Relaxed point defects in Sc2Hf2Ba4O11 (Ima2)

Each is one defect in a periodic cell, named by the atoms that it adds and removes. Nearby atoms may have rearranged, and its site needn't be the most stable one. Unless it was free, the lattice is the bulk crystal's, which may come from another functional.

One interstitial He atom (Ba16HeHf8O44Sc8), relaxed in r2SCAN with the lattice free:
77
Lattice="0 -5.9494 -5.9075 0 5.9444 -5.9024 16.7781 -8.9166 8.8536" pbc="T T T"
O 2.175 -2.892 -8.873
Ba 1.87 0.004 -8.865
O 4.37 -1.49 -7.397
O 0.05 1.486 -7.392
O 6.513 -5.708 -5.873
O 10.262 -5.708 -5.873
Ba 1.87 -2.978 -5.917
Ba 6.047 -3.039 -5.938
O 2.175 -0.084 -5.907
Sc 0 0.001 -5.915
Hf 4.13 -0.005 -5.923
Ba 1.871 2.966 -5.913
O 4.214 -4.437 -4.467
O 4.226 1.508 -4.463
O 0.042 -4.458 -4.441
O 4.389 -1.484 -4.443
O 0.043 1.488 -4.439
Sc 8.387 -8.509 -3.158
Sc 8.387 -2.569 -3.162
O 14.6 -8.836 -2.971
Ba 6.043 -5.877 -2.983
Ba 10.732 -5.877 -2.983
Hf 4.122 -2.967 -2.972
O 2.173 -2.882 -2.969
Ba 1.869 0.009 -2.963
Ba 6.032 0.064 -2.969
Sc -0.001 2.975 -2.961
Hf 4.128 2.981 -2.967
O 6.512 -3.211 -2.915
O 10.262 -3.211 -2.915
O 8.387 -6.821 -2.138
O 8.387 -0.891 -2.117
O 12.405 -7.434 -1.494
O 4.208 -4.477 -1.515
O 12.567 -4.477 -1.515
O 4.381 -1.486 -1.491
O 0.048 1.488 -1.486
O 4.214 1.465 -1.511
Sc 8.387 -6.345 -0.228
Sc 8.387 -0.404 -0.205
Ba 10.728 -8.983 -0.035
Ba 14.904 -8.922 -0.015
O 14.599 -6.029 -0.004
Hf 12.645 -5.95 -0.021
O 6.499 -5.716 0
O 10.276 -5.716 0
Ba 6.042 -3.038 -0.038
Ba 10.733 -3.038 -0.038
O 2.173 -0.085 -0.005
Hf 4.122 -0.002 -0.013
O 8.387 -8.016 0.827
O 8.387 -2.093 0.832
O 12.56 -10.381 1.435
O 12.548 -4.436 1.439
O 16.733 -10.403 1.461
O 12.386 -7.428 1.46
O 16.732 -4.456 1.464
O 4.385 -1.484 1.459
O 12.389 -1.484 1.459
He 8.387 -4.833 1.804
Ba 14.905 -11.885 2.94
Hf 12.653 -8.912 2.93
O 14.602 -8.826 2.934
Ba 10.743 -5.88 2.933
Ba 14.905 -5.935 2.939
Hf 12.647 -2.964 2.935
O 6.506 -3.195 3.005
O 10.268 -3.195 3.005
O 16.725 -10.403 4.413
O 12.393 -7.431 4.411
O 12.561 -4.479 4.392
O 16.727 -4.456 4.417
Sc 16.774 -11.888 5.89
Ba 14.903 -8.923 5.892
O 14.601 -6.029 5.898
Hf 12.652 -5.946 5.889
Sc 16.775 -8.914 8.844
